Relaxed structures from a DFT study of a free-standing (100) film of 5 cation layers cut from polar orthorhombic (Pca21) HfO2; polar axis c, bare

They can include metastable forms, forms that only their symmetry keeps from distorting, and reference structures, such as a clean host or a free molecule. Many lattices were held, and may come from another functional. Learned potentials proposed many of the starting structures, and made any amorphous part.

A film (10 Hf and 20 O atoms), relaxed in r2SCAN+rVV10:
30
Lattice="5.0147 0 0 0 5.0381 0 0 0 26.6" pbc="T T F"
O 2.477 2.521 6.992
O 0.025 0.17 7.167
Hf 1.289 3.804 7.92
Hf 3.721 1.347 8.095
O 4.801 2.893 8.8
O 2.411 0.025 9.018
O 2.391 2.558 9.586
O 4.774 0.446 9.88
Hf 3.7 3.83 10.505
Hf 1.305 1.327 10.812
O 0.287 3.031 11.425
O 2.654 0.05 11.769
O 2.663 2.574 12.177
O 0.292 0.526 12.548
Hf 1.325 3.837 13.143
Hf 3.69 1.318 13.457
O 4.723 3.046 14.054
O 2.352 0.055 14.424
O 2.36 2.569 14.831
O 4.728 0.513 15.176
Hf 3.709 3.848 15.789
Hf 1.314 1.314 16.096
O 0.24 2.968 16.721
O 2.625 0.043 17.014
O 2.604 2.548 17.583
O 0.215 0.378 17.801
Hf 1.295 3.871 18.506
Hf 3.727 1.29 18.68
O 4.991 2.694 19.435
O 2.538 0.008 19.608
